Relaxed structures from a DFT study of the reaction SiH2Cl2(g) → SiH2Cl* + Cl* (dissociative adsorption; the two halves go to facing atoms of two dimer rows) at whichever two nearby dimer atoms give the lowest path (bare Si and bare Si) on clean Si(001)-2×1, strained by +3.0% in its plane

They can include metastable forms and reference structures, such as a clean host or a free molecule. Learned potentials proposed many of the starting structures, and made any amorphous part.

A slab (Cl2H34Si113), relaxed in r2SCAN+rVV10 with the first 64 atoms held:
149
Lattice="15.836 0 0 0 15.836 0 0 0 27.5" pbc="T T F"
H 1.98 0.826 6
H 5.939 0.826 6
H 9.898 0.826 6
H 13.857 0.826 6
H 1.98 3.134 6
H 5.939 3.134 6
H 9.898 3.134 6
H 13.857 3.134 6
H 1.98 4.785 6
H 5.939 4.785 6
H 9.898 4.785 6
H 13.857 4.785 6
H 1.98 7.093 6
H 5.939 7.093 6
H 9.898 7.093 6
H 13.857 7.093 6
H 1.98 8.743 6
H 5.939 8.743 6
H 9.898 8.743 6
H 13.857 8.743 6
H 1.98 11.052 6
H 5.939 11.052 6
H 9.898 11.052 6
H 13.857 11.052 6
H 1.98 12.703 6
H 5.939 12.703 6
H 9.898 12.703 6
H 13.857 12.703 6
H 1.98 15.011 6
H 5.939 15.011 6
H 9.898 15.011 6
H 13.857 15.011 6
Si 1.98 1.98 6.942
Si 5.939 1.98 6.942
Si 9.898 1.98 6.942
Si 13.857 1.98 6.942
Si 1.98 5.939 6.942
Si 5.939 5.939 6.942
Si 9.898 5.939 6.942
Si 13.857 5.939 6.942
Si 1.98 9.898 6.942
Si 5.939 9.898 6.942
Si 9.898 9.898 6.942
Si 13.857 9.898 6.942
Si 1.98 13.857 6.942
Si 5.939 13.857 6.942
Si 9.898 13.857 6.942
Si 13.857 13.857 6.942
Si 0 1.98 8.273
Si 3.959 1.98 8.273
Si 7.918 1.98 8.273
Si 11.877 1.98 8.273
Si 0 5.939 8.273
Si 3.959 5.939 8.273
Si 7.918 5.939 8.273
Si 11.877 5.939 8.273
Si 0 9.898 8.273
Si 3.959 9.898 8.273
Si 7.918 9.898 8.273
Si 11.877 9.898 8.273
Si 0 13.857 8.273
Si 3.959 13.857 8.273
Si 7.918 13.857 8.273
Si 11.877 13.857 8.273
Si 11.915 0.002 9.599
Si 15.813 0.003 9.604
Si 3.979 3.957 9.601
Si 7.892 3.96 9.603
Si 11.907 3.962 9.608
Si 15.793 3.96 9.6
Si 3.982 7.923 9.603
Si 7.878 7.923 9.59
Si 11.917 7.916 9.592
Si 15.801 7.915 9.594
Si 3.994 11.879 9.597
Si 7.872 11.877 9.596
Si 11.899 11.876 9.604
Si 15.811 11.876 9.602
Si 4.002 15.831 9.599
Si 7.897 15.83 9.605
Si 1.996 0 10.836
Si 1.964 3.958 10.838
Si 1.967 7.921 10.837
Si 9.897 7.93 10.801
Si 1.991 11.875 10.838
Si 9.875 11.866 10.832
Si 9.913 15.822 10.841
Si 9.898 3.974 10.854
Si 13.863 0.01 11.026
Si 5.935 3.955 11.012
Si 13.853 3.963 11.038
Si 5.934 7.937 11.02
Si 13.86 7.906 11.021
Si 5.933 11.88 11.029
Si 13.857 11.875 11.017
Si 5.95 15.816 11.031
Si 1.979 1.978 12.124
Si 9.935 1.975 12.125
Si 1.94 5.94 12.112
Si 9.92 5.973 12.101
Si 1.982 9.897 12.128
Si 9.869 9.888 12.089
Si 9.892 13.841 12.127
Si 2.022 13.855 12.113
Si 5.926 1.972 12.387
Si 13.846 1.981 12.423
Si 5.947 5.945 12.37
Si 13.873 5.941 12.428
Si 5.954 9.908 12.42
Si 13.868 9.892 12.385
Si 5.93 13.844 12.439
Si 13.839 13.856 12.388
Si 3.849 1.875 13.626
Si 8.021 1.96 13.588
Si 11.75 1.965 13.646
Si 0.108 2.08 13.626
Si 0.139 5.941 13.641
Si 3.858 5.943 13.577
Si 11.755 5.923 13.599
Si 8.037 6.006 13.583
Si 0.108 9.795 13.627
Si 11.76 9.852 13.552
Si 3.857 10.003 13.629
Si 8.066 9.961 13.617
Si 8.035 13.718 13.645
Si 0.102 13.859 13.577
Si 3.821 13.851 13.645
Si 11.759 13.923 13.628
Si 1.061 0.043 14.3
Si 2.905 3.919 14.295
Si 8.996 3.982 14.283
Si 2.904 7.965 14.301
Si 1.056 11.837 14.298
Si 10.842 11.866 14.349
Si 8.973 15.764 14.308
Si 11.202 3.965 14.833
Si 11.119 7.912 14.754
Si 8.7 7.969 14.756
Si 11.184 0.007 14.9
Si 0.694 3.988 14.909
Si 0.69 7.89 14.917
Si 3.266 11.904 14.919
Si 3.274 15.804 14.915
Si 8.614 11.84 14.999
Cl 8.015 7.925 16.722
H 13.41 7.853 16.944
Si 11.953 8.138 16.926
Cl 11.707 10.115 17.497
H 11.26 7.292 17.922

A slab (Cl2H34Si113), relaxed in r2SCAN+rVV10 with the first 64 atoms held:
149
Lattice="15.836 0 0 0 15.836 0 0 0 27.5" pbc="T T F"
H 1.98 0.826 6
H 5.939 0.826 6
H 9.898 0.826 6
H 13.857 0.826 6
H 1.98 3.134 6
H 5.939 3.134 6
H 9.898 3.134 6
H 13.857 3.134 6
H 1.98 4.785 6
H 5.939 4.785 6
H 9.898 4.785 6
H 13.857 4.785 6
H 1.98 7.093 6
H 5.939 7.093 6
H 9.898 7.093 6
H 13.857 7.093 6
H 1.98 8.743 6
H 5.939 8.743 6
H 9.898 8.743 6
H 13.857 8.743 6
H 1.98 11.052 6
H 5.939 11.052 6
H 9.898 11.052 6
H 13.857 11.052 6
H 1.98 12.703 6
H 5.939 12.703 6
H 9.898 12.703 6
H 13.857 12.703 6
H 1.98 15.011 6
H 5.939 15.011 6
H 9.898 15.011 6
H 13.857 15.011 6
Si 1.98 1.98 6.942
Si 5.939 1.98 6.942
Si 9.898 1.98 6.942
Si 13.857 1.98 6.942
Si 1.98 5.939 6.942
Si 5.939 5.939 6.942
Si 9.898 5.939 6.942
Si 13.857 5.939 6.942
Si 1.98 9.898 6.942
Si 5.939 9.898 6.942
Si 9.898 9.898 6.942
Si 13.857 9.898 6.942
Si 1.98 13.857 6.942
Si 5.939 13.857 6.942
Si 9.898 13.857 6.942
Si 13.857 13.857 6.942
Si 0 1.98 8.273
Si 3.959 1.98 8.273
Si 7.918 1.98 8.273
Si 11.877 1.98 8.273
Si 0 5.939 8.273
Si 3.959 5.939 8.273
Si 7.918 5.939 8.273
Si 11.877 5.939 8.273
Si 0 9.898 8.273
Si 3.959 9.898 8.273
Si 7.918 9.898 8.273
Si 11.877 9.898 8.273
Si 0 13.857 8.273
Si 3.959 13.857 8.273
Si 7.918 13.857 8.273
Si 11.877 13.857 8.273
Si 4.018 0 9.596
Si 7.904 0 9.603
Si 11.937 0 9.599
Si 15.823 0 9.603
Si 3.973 3.958 9.602
Si 7.861 3.961 9.603
Si 11.89 3.959 9.605
Si 15.78 3.957 9.595
Si 4.017 7.918 9.594
Si 7.894 7.918 9.597
Si 11.936 7.918 9.594
Si 15.827 7.918 9.601
Si 3.973 11.877 9.602
Si 7.861 11.875 9.603
Si 11.89 11.877 9.605
Si 15.779 11.879 9.594
Si 2.014 -0.001 10.823
Si 9.93 0 10.823
Si 1.947 3.958 10.823
Si 9.868 3.967 10.836
Si 2.015 7.918 10.824
Si 9.922 7.918 10.807
Si 1.946 11.877 10.822
Si 9.868 11.868 10.836
Si 5.963 0.001 11.034
Si 13.883 0 11.038
Si 5.91 3.961 11.038
Si 13.835 3.954 11.028
Si 5.957 7.918 11.033
Si 13.884 7.918 11.027
Si 5.91 11.875 11.037
Si 13.835 11.882 11.028
Si 1.978 1.979 12.107
Si 9.897 1.978 12.114
Si 1.98 5.937 12.107
Si 9.873 5.953 12.101
Si 1.98 9.899 12.107
Si 9.874 9.883 12.102
Si 1.978 13.856 12.106
Si 9.898 13.858 12.113
Si 5.931 1.979 12.421
Si 13.859 1.981 12.425
Si 5.933 5.942 12.423
Si 13.876 5.935 12.406
Si 5.933 9.895 12.422
Si 13.876 9.902 12.406
Si 5.931 13.858 12.421
Si 13.859 13.856 12.426
Si 3.825 1.882 13.627
Si 11.749 1.877 13.63
Si 0.13 2.081 13.628
Si 8.037 2.073 13.625
Si 0.134 5.84 13.624
Si 8.047 5.896 13.611
Si 3.827 6.044 13.627
Si 11.761 5.981 13.579
Si 3.827 9.794 13.629
Si 8.047 9.94 13.612
Si 11.762 9.855 13.581
Si 0.135 9.997 13.626
Si 0.131 13.754 13.628
Si 8.038 13.765 13.623
Si 3.825 13.954 13.626
Si 11.75 13.96 13.63
Si 1.008 -0.001 14.336
Si 8.925 0.001 14.34
Si 10.842 3.943 14.328
Si 2.949 3.963 14.335
Si 1.009 7.919 14.336
Si 2.948 11.873 14.336
Si 10.843 11.893 14.327
Si 8.635 7.918 14.741
Si 11.053 7.918 14.764
Si 8.626 3.983 14.929
Si 8.626 11.854 14.926
Si 3.232 0 14.985
Si 11.151 0 14.985
Si 0.724 3.962 14.988
Si 3.233 7.919 14.999
Si 0.722 11.874 14.992
Cl 14.009 7.828 16.676
Cl 7.993 7.918 16.725
Si 11.944 7.899 16.918
H 11.548 6.695 17.685
H 11.629 9.126 17.685

A slab (Cl2H34Si113), relaxed in r2SCAN+rVV10 with the first 64 atoms held:
149
Lattice="15.836 0 0 0 15.836 0 0 0 27.5" pbc="T T F"
H 1.98 0.826 6
H 5.939 0.826 6
H 9.898 0.826 6
H 13.857 0.826 6
H 1.98 3.134 6
H 5.939 3.134 6
H 9.898 3.134 6
H 13.857 3.134 6
H 1.98 4.785 6
H 5.939 4.785 6
H 9.898 4.785 6
H 13.857 4.785 6
H 1.98 7.093 6
H 5.939 7.093 6
H 9.898 7.093 6
H 13.857 7.093 6
H 1.98 8.743 6
H 5.939 8.743 6
H 9.898 8.743 6
H 13.857 8.743 6
H 1.98 11.052 6
H 5.939 11.052 6
H 9.898 11.052 6
H 13.857 11.052 6
H 1.98 12.703 6
H 5.939 12.703 6
H 9.898 12.703 6
H 13.857 12.703 6
H 1.98 15.011 6
H 5.939 15.011 6
H 9.898 15.011 6
H 13.857 15.011 6
Si 1.98 1.98 6.942
Si 5.939 1.98 6.942
Si 9.898 1.98 6.942
Si 13.857 1.98 6.942
Si 1.98 5.939 6.942
Si 5.939 5.939 6.942
Si 9.898 5.939 6.942
Si 13.857 5.939 6.942
Si 1.98 9.898 6.942
Si 5.939 9.898 6.942
Si 9.898 9.898 6.942
Si 13.857 9.898 6.942
Si 1.98 13.857 6.942
Si 5.939 13.857 6.942
Si 9.898 13.857 6.942
Si 13.857 13.857 6.942
Si 0 1.98 8.273
Si 3.959 1.98 8.273
Si 7.918 1.98 8.273
Si 11.877 1.98 8.273
Si 0 5.939 8.273
Si 3.959 5.939 8.273
Si 7.918 5.939 8.273
Si 11.877 5.939 8.273
Si 0 9.898 8.273
Si 3.959 9.898 8.273
Si 7.918 9.898 8.273
Si 11.877 9.898 8.273
Si 0 13.857 8.273
Si 3.959 13.857 8.273
Si 7.918 13.857 8.273
Si 11.877 13.857 8.273
Si 4.019 0 9.596
Si 7.906 0.001 9.604
Si 11.937 0.001 9.599
Si 15.822 0 9.605
Si 3.973 3.958 9.602
Si 7.859 3.96 9.601
Si 11.889 3.958 9.604
Si 15.78 3.957 9.594
Si 4.016 7.918 9.595
Si 7.894 7.919 9.596
Si 11.935 7.918 9.594
Si 15.826 7.918 9.601
Si 3.974 11.877 9.602
Si 7.864 11.874 9.604
Si 11.89 11.877 9.605
Si 15.779 11.879 9.594
Si 2.015 0 10.823
Si 9.932 0.005 10.826
Si 1.946 3.957 10.822
Si 9.866 3.964 10.831
Si 2.014 7.918 10.825
Si 9.921 7.917 10.806
Si 1.947 11.879 10.821
Si 9.871 11.868 10.839
Si 5.964 0.002 11.035
Si 13.881 0.002 11.04
Si 5.91 3.96 11.037
Si 13.835 3.951 11.026
Si 5.957 7.917 11.033
Si 13.883 7.918 11.027
Si 5.912 11.875 11.037
Si 13.834 11.884 11.028
Si 1.978 1.979 12.109
Si 9.896 1.982 12.12
Si 1.979 5.936 12.107
Si 9.865 5.949 12.092
Si 1.98 9.9 12.107
Si 9.876 9.881 12.105
Si 1.978 13.856 12.107
Si 9.899 13.86 12.113
Si 5.934 1.98 12.423
Si 13.854 1.983 12.429
Si 5.939 5.94 12.421
Si 13.872 5.931 12.401
Si 5.938 9.894 12.421
Si 13.874 9.903 12.406
Si 5.932 13.859 12.421
Si 13.858 13.858 12.426
Si 3.828 1.879 13.628
Si 11.747 1.891 13.642
Si 0.129 2.079 13.628
Si 8.038 2.087 13.632
Si 0.131 5.833 13.625
Si 8.051 5.883 13.612
Si 3.831 6.036 13.622
Si 11.752 5.974 13.563
Si 3.831 9.8 13.625
Si 8.05 9.932 13.614
Si 11.762 9.855 13.588
Si 0.134 10.003 13.627
Si 0.131 13.757 13.628
Si 8.039 13.771 13.622
Si 3.827 13.958 13.628
Si 11.748 13.966 13.631
Si 1.01 0 14.337
Si 8.921 0.013 14.342
Si 2.949 3.958 14.336
Si 10.826 3.952 14.35
Si 1.003 7.918 14.331
Si 2.949 11.879 14.338
Si 10.845 11.897 14.328
Si 8.637 7.906 14.741
Si 11.061 7.907 14.763
Si 8.63 11.855 14.917
Si 3.236 0.001 14.995
Si 11.147 0.006 14.987
Si 0.723 3.957 14.993
Si 8.601 3.985 14.975
Si 3.226 7.918 14.974
Si 0.721 11.88 14.996
Cl 7.977 7.907 16.715
Si 11.915 7.744 16.929
H 13.385 7.953 16.917
Cl 11.564 5.819 17.596
H 11.287 8.689 17.881

A slab (Cl2H34Si113), relaxed in r2SCAN+rVV10 with the first 64 atoms held:
149
Lattice="15.836 0 0 0 15.836 0 0 0 27.5" pbc="T T F"
H 1.98 0.826 6
H 5.939 0.826 6
H 9.898 0.826 6
H 13.857 0.826 6
H 1.98 3.134 6
H 5.939 3.134 6
H 9.898 3.134 6
H 13.857 3.134 6
H 1.98 4.785 6
H 5.939 4.785 6
H 9.898 4.785 6
H 13.857 4.785 6
H 1.98 7.093 6
H 5.939 7.093 6
H 9.898 7.093 6
H 13.857 7.093 6
H 1.98 8.743 6
H 5.939 8.743 6
H 9.898 8.743 6
H 13.857 8.743 6
H 1.98 11.052 6
H 5.939 11.052 6
H 9.898 11.052 6
H 13.857 11.052 6
H 1.98 12.703 6
H 5.939 12.703 6
H 9.898 12.703 6
H 13.857 12.703 6
H 1.98 15.011 6
H 5.939 15.011 6
H 9.898 15.011 6
H 13.857 15.011 6
Si 1.98 1.98 6.942
Si 5.939 1.98 6.942
Si 9.898 1.98 6.942
Si 13.857 1.98 6.942
Si 1.98 5.939 6.942
Si 5.939 5.939 6.942
Si 9.898 5.939 6.942
Si 13.857 5.939 6.942
Si 1.98 9.898 6.942
Si 5.939 9.898 6.942
Si 9.898 9.898 6.942
Si 13.857 9.898 6.942
Si 1.98 13.857 6.942
Si 5.939 13.857 6.942
Si 9.898 13.857 6.942
Si 13.857 13.857 6.942
Si 0 1.98 8.273
Si 3.959 1.98 8.273
Si 7.918 1.98 8.273
Si 11.877 1.98 8.273
Si 0 5.939 8.273
Si 3.959 5.939 8.273
Si 7.918 5.939 8.273
Si 11.877 5.939 8.273
Si 0 9.898 8.273
Si 3.959 9.898 8.273
Si 7.918 9.898 8.273
Si 11.877 9.898 8.273
Si 0 13.857 8.273
Si 3.959 13.857 8.273
Si 7.918 13.857 8.273
Si 11.877 13.857 8.273
Si 4.02 0 9.597
Si 7.907 -0.001 9.604
Si 11.936 -0.001 9.599
Si 15.821 -0.001 9.605
Si 3.976 3.959 9.603
Si 7.865 3.962 9.604
Si 11.89 3.959 9.604
Si 15.779 3.957 9.595
Si 4.017 7.918 9.596
Si 7.894 7.917 9.596
Si 11.934 7.918 9.594
Si 15.824 7.918 9.601
Si 3.974 11.878 9.602
Si 7.86 11.876 9.601
Si 11.889 11.878 9.604
Si 15.779 11.879 9.594
Si 2.014 0 10.822
Si 1.948 3.957 10.82
Si 9.871 3.968 10.84
Si 2.013 7.919 10.824
Si 9.921 7.919 10.807
Si 1.946 11.879 10.82
Si 9.866 11.872 10.832
Si 9.932 15.831 10.827
Si 5.965 -0.002 11.035
Si 5.914 3.961 11.038
Si 13.833 3.952 11.028
Si 5.958 7.92 11.033
Si 13.882 7.919 11.028
Si 5.911 11.876 11.037
Si 13.834 11.885 11.025
Si 13.88 15.834 11.039
Si 1.979 1.979 12.107
Si 9.899 1.976 12.114
Si 1.98 5.937 12.105
Si 9.876 5.956 12.106
Si 1.978 9.9 12.107
Si 9.865 9.887 12.093
Si 1.979 13.856 12.106
Si 9.895 13.854 12.12
Si 5.935 1.978 12.42
Si 13.855 1.978 12.426
Si 5.941 5.942 12.422
Si 13.872 5.933 12.406
Si 5.942 9.897 12.421
Si 13.87 9.906 12.401
Si 5.937 13.856 12.423
Si 13.853 13.854 12.429
Si 3.83 1.88 13.626
Si 11.748 1.87 13.633
Si 0.128 2.076 13.625
Si 8.041 2.064 13.623
Si 0.132 5.834 13.623
Si 8.052 5.903 13.616
Si 3.832 6.034 13.621
Si 11.762 5.981 13.589
Si 3.833 9.804 13.62
Si 11.751 9.864 13.564
Si 0.128 10.002 13.625
Si 8.053 9.953 13.615
Si 8.039 13.749 13.634
Si 0.128 13.758 13.625
Si 11.746 13.947 13.641
Si 3.83 13.956 13.625
Si 1.01 -0.001 14.336
Si 10.846 3.938 14.33
Si 2.949 3.957 14.336
Si 1.001 7.919 14.329
Si 2.948 11.879 14.336
Si 8.92 15.822 14.344
Si 10.828 11.885 14.352
Si 8.64 7.93 14.743
Si 11.064 7.93 14.764
Si 8.631 3.98 14.919
Si 3.236 0 14.986
Si 0.722 3.956 14.986
Si 3.223 7.919 14.962
Si 0.721 11.88 14.987
Si 8.603 11.851 14.977
Si 11.147 15.83 14.986
Cl 7.983 7.929 16.719
H 13.395 7.87 16.909
Si 11.927 8.098 16.927
Cl 11.605 10.033 17.58
H 11.292 7.171 17.892
